Relaxed structures: Fm-3m PbS(100) on I-42d ZnSnAs2(100)

4 cells of PbS(100) on 1 of ZnSnAs2(100), with [001] along [010]; the film is strained by −1.5% and −1.6% in the plane and +0.7% along its normal. The learned potential PET-MAD placed the film on the substrate, for up to three pairs of terminations. DFT then relaxed up to 6 Å on each side of the interface, with the rest of the substrate held and the rest of the film rigid, and the same atoms of each slab alone.

The interface (32 As, 32 Pb, 32 S, 16 Sn and 16 Zn atoms), relaxed in r2SCAN+rVV10:
128
Lattice="5.8506 0 0 0 11.709 0 0 0 60.48" pbc="T T F"
Sn 5.369 6.289 7.046
Zn 5.843 0.044 8.704
As 1.626 1.674 8.826
As 4.205 10.082 8.847
As 4.992 4.964 9.243
As 0.973 6.69 9.223
Zn 0.171 2.835 10.425
Sn 2.871 0.051 10.455
Zn 3.015 5.795 10.518
Sn 5.757 8.783 10.537
As 1.502 4.369 11.834
As 4.541 1.495 11.925
As 4.187 7.327 12.024
As 1.461 10.225 12.094
Zn 0 0 13.426
Sn 2.925 2.927 13.426
Sn 0 5.854 13.426
Zn 2.925 8.782 13.426
As 4.388 10.245 14.751
As 1.325 1.464 14.889
As 1.6 7.318 14.889
As 4.388 4.391 15.026
Sn 2.925 0 16.351
Zn 0 2.927 16.351
Zn 2.925 5.854 16.351
Sn 0 8.782 16.351
As 1.463 4.391 17.676
As 4.526 1.464 17.814
As 4.25 7.318 17.814
As 1.463 10.245 17.951
Zn 0 0 19.276
Sn 2.925 2.927 19.276
Sn 0 5.854 19.276
Zn 2.925 8.782 19.276
As 4.388 10.245 20.602
As 1.325 1.464 20.739
As 1.6 7.318 20.739
As 4.388 4.391 20.877
Sn 2.925 0 22.202
Zn 0 2.927 22.202
Zn 2.925 5.854 22.202
Sn 0 8.782 22.202
As 1.463 4.391 23.527
As 4.526 1.464 23.665
As 4.25 7.318 23.665
As 1.463 10.245 23.802
Zn 0 0 25.127
Sn 2.925 2.927 25.127
Sn 0 5.854 25.127
Zn 2.925 8.782 25.127
As 4.383 10.243 26.397
As 1.326 1.484 26.603
As 1.602 7.326 26.577
As 4.359 4.4 26.739
Sn 5.771 8.742 28.007
Sn 2.939 11.673 28.013
Zn 0.015 2.966 28.084
Zn 2.857 5.846 28.097
As 4.696 1.257 29.523
As 1.205 4.63 29.502
As 4.522 7.054 29.523
As 1.309 10.344 29.577
Zn 2.658 8.416 30.109
Sn 2.976 3 30.308
S 4.126 4.301 32.197
S 1.865 7.627 32.334
S 1.756 1.78 32.353
Pb 4.713 7.42 32.423
Pb 1.278 4.789 32.466
Pb 4.775 1.353 32.593
S 4.671 10.222 32.617
Pb 1.713 10.474 32.575
Pb 1.74 7.487 35.549
Pb 4.646 10.32 35.513
S 1.723 10.382 35.535
S 4.654 1.606 35.554
Pb 1.765 1.659 35.553
S 1.735 4.529 35.598
Pb 4.571 4.514 35.551
S 4.631 7.429 35.583
S 1.718 1.599 38.497
Pb 4.643 1.599 38.497
Pb 1.718 4.526 38.497
S 4.643 4.526 38.497
S 1.718 7.453 38.497
Pb 4.643 7.453 38.497
Pb 1.718 10.381 38.497
S 4.643 10.381 38.497
Pb 1.718 1.599 41.488
S 4.643 1.599 41.488
S 1.718 4.526 41.488
Pb 4.643 4.526 41.488
Pb 1.718 7.453 41.488
S 4.643 7.453 41.488
S 1.718 10.381 41.488
Pb 4.643 10.381 41.488
S 1.718 1.599 44.48
Pb 4.643 1.599 44.48
Pb 1.718 4.526 44.48
S 4.643 4.526 44.48
S 1.718 7.453 44.48
Pb 4.643 7.453 44.48
Pb 1.718 10.381 44.48
S 4.643 10.381 44.48
Pb 1.718 1.599 47.471
S 4.643 1.599 47.471
S 1.718 4.526 47.471
Pb 4.643 4.526 47.471
Pb 1.718 7.453 47.471
S 4.643 7.453 47.471
S 1.718 10.381 47.471
Pb 4.643 10.381 47.471
S 1.726 1.595 50.636
Pb 4.649 1.598 50.579
Pb 1.724 4.526 50.579
S 4.651 4.522 50.636
S 1.726 7.45 50.636
Pb 4.649 7.453 50.579
Pb 1.724 10.38 50.579
S 4.651 10.377 50.636
Pb 1.712 1.59 53.435
S 4.642 1.59 53.365
S 1.717 4.517 53.365
Pb 4.637 4.517 53.435
Pb 1.712 7.444 53.435
S 4.642 7.445 53.365
S 1.717 10.372 53.365
Pb 4.637 10.371 53.435

The strained slab of Fm-3m PbS(100) alone (32 Pb and 32 S atoms), relaxed in r2SCAN+rVV10:
64
Lattice="5.8506 0 0 0 11.709 0 0 0 34.56" pbc="T T F"
Pb 4.64 1.599 6.829
Pb 1.715 4.526 6.829
Pb 4.64 7.453 6.829
Pb 1.715 10.38 6.829
S 1.72 1.6 6.898
S 4.645 4.527 6.898
S 1.72 7.455 6.898
S 4.645 10.382 6.898
S 4.649 1.605 9.627
S 1.724 4.532 9.627
S 4.649 7.459 9.627
S 1.724 10.387 9.627
Pb 1.722 1.608 9.684
Pb 4.647 4.535 9.684
Pb 1.722 7.463 9.684
Pb 4.647 10.39 9.684
S 1.717 1.609 12.793
Pb 4.642 1.609 12.793
Pb 1.717 4.536 12.793
S 4.642 4.536 12.793
S 1.717 7.463 12.793
Pb 4.642 7.463 12.793
Pb 1.717 10.39 12.793
S 4.642 10.39 12.793
Pb 1.717 1.609 15.785
S 4.642 1.609 15.785
S 1.717 4.536 15.785
Pb 4.642 4.536 15.785
Pb 1.717 7.463 15.785
S 4.642 7.463 15.785
S 1.717 10.39 15.785
Pb 4.642 10.39 15.785
S 1.717 1.609 18.776
Pb 4.642 1.609 18.776
Pb 1.717 4.536 18.776
S 4.642 4.536 18.776
S 1.717 7.463 18.776
Pb 4.642 7.463 18.776
Pb 1.717 10.39 18.776
S 4.642 10.39 18.776
Pb 1.717 1.609 21.768
S 4.642 1.609 21.768
S 1.717 4.536 21.768
Pb 4.642 4.536 21.768
Pb 1.717 7.463 21.768
S 4.642 7.463 21.768
S 1.717 10.39 21.768
Pb 4.642 10.39 21.768
S 1.725 1.605 24.932
Pb 4.648 1.608 24.875
Pb 1.723 4.535 24.875
S 4.651 4.532 24.932
S 1.725 7.459 24.932
Pb 4.648 7.463 24.875
Pb 1.723 10.39 24.875
S 4.651 10.387 24.932
Pb 1.711 1.6 27.731
S 4.641 1.6 27.662
S 1.716 4.527 27.662
Pb 4.637 4.527 27.731
Pb 1.711 7.454 27.731
S 4.641 7.455 27.662
S 1.716 10.382 27.662
Pb 4.637 10.381 27.731

The interface (32 As, 32 Pb, 32 S, 16 Sn and 16 Zn atoms), relaxed in r2SCAN+rVV10:
128
Lattice="5.8506 0 0 0 11.709 0 0 0 60.48" pbc="T T F"
As 1.032 0.709 6.648
As 5.17 10.6 6.674
Sn 0.461 8.628 8.21
Sn 3.039 11.505 8.194
Zn 0.359 2.326 8.342
Zn 2.297 6.576 8.619
As 1.407 4.38 9.375
As 4.326 7.476 9.601
As 4.421 1.465 9.68
As 1.544 10.243 9.948
Zn 5.836 0.019 11.111
Sn 2.889 2.984 11.106
Sn 5.789 5.855 11.064
Zn 2.964 8.775 11.177
As 4.388 10.245 12.439
As 1.325 1.464 12.576
As 1.6 7.318 12.576
As 4.388 4.391 12.714
Sn 2.925 0 14.039
Zn 0 2.927 14.039
Zn 2.925 5.854 14.039
Sn 0 8.782 14.039
As 1.463 4.391 15.364
As 4.526 1.464 15.502
As 4.25 7.318 15.502
As 1.463 10.245 15.639
Zn 0 0 16.964
Sn 2.925 2.927 16.964
Sn 0 5.854 16.964
Zn 2.925 8.782 16.964
As 4.388 10.245 18.289
As 1.325 1.464 18.427
As 1.6 7.318 18.427
As 4.388 4.391 18.564
Sn 2.925 0 19.89
Zn 0 2.927 19.89
Zn 2.925 5.854 19.89
Sn 0 8.782 19.89
As 1.463 4.391 21.215
As 4.526 1.464 21.352
As 4.25 7.318 21.352
As 1.463 10.245 21.49
Zn 0 0 22.815
Sn 2.925 2.927 22.815
Sn 0 5.854 22.815
Zn 2.925 8.782 22.815
As 4.388 10.245 24.14
As 1.325 1.464 24.277
As 1.6 7.318 24.277
As 4.388 4.391 24.415
Zn 5.782 2.892 25.685
Sn 0.05 8.857 25.734
Sn 2.992 0.007 25.779
Zn 2.92 5.852 25.752
As 1.385 4.335 26.917
As 4.359 7.334 27.13
As 4.427 1.613 27.286
As 1.505 10.277 27.47
Zn 0.567 0.702 28.309
Zn 2.595 8.284 28.422
Sn 5.718 5.652 28.602
Sn 2.427 2.718 28.702
As 1.894 6.637 30.04
As 3.572 4.788 30.096
Pb 1.424 1.334 32.908
S 4.35 1.318 32.918
S 1.42 10.115 32.934
Pb 4.337 10.102 32.919
S 1.449 4.249 32.989
Pb 4.359 4.253 33.03
Pb 1.407 7.187 33.014
S 4.34 7.17 32.977
S 1.425 1.32 35.723
S 4.343 10.112 35.722
Pb 4.348 1.327 35.782
Pb 1.424 4.261 35.843
Pb 4.344 7.174 35.837
Pb 1.418 10.104 35.787
S 4.34 4.256 35.908
S 1.433 7.174 35.911
Pb 1.423 1.325 38.876
S 4.348 1.325 38.876
S 1.423 4.252 38.876
Pb 4.348 4.252 38.876
Pb 1.423 7.179 38.876
S 4.348 7.179 38.876
S 1.423 10.106 38.876
Pb 4.348 10.106 38.876
S 1.423 1.325 41.868
Pb 4.348 1.325 41.868
Pb 1.423 4.252 41.868
S 4.348 4.252 41.868
S 1.423 7.179 41.868
Pb 4.348 7.179 41.868
Pb 1.423 10.106 41.868
S 4.348 10.106 41.868
Pb 1.423 1.325 44.859
S 4.348 1.325 44.859
S 1.423 4.252 44.859
Pb 4.348 4.252 44.859
Pb 1.423 7.179 44.859
S 4.348 7.179 44.859
S 1.423 10.106 44.859
Pb 4.348 10.106 44.859
S 1.423 1.325 47.851
Pb 4.348 1.325 47.851
Pb 1.423 4.252 47.851
S 4.348 4.252 47.851
S 1.423 7.179 47.851
Pb 4.348 7.179 47.851
Pb 1.423 10.106 47.851
S 4.348 10.106 47.851
Pb 1.429 1.324 50.958
S 4.357 1.321 51.015
S 1.431 4.248 51.015
Pb 4.354 4.251 50.958
Pb 1.429 7.179 50.958
S 4.357 7.175 51.015
S 1.431 10.102 51.015
Pb 4.354 10.106 50.958
S 1.422 1.316 53.745
S 4.348 4.243 53.745
S 1.422 7.17 53.745
S 4.348 10.098 53.745
Pb 4.343 1.315 53.814
Pb 1.418 4.243 53.814
Pb 4.343 7.17 53.814
Pb 1.418 10.097 53.814
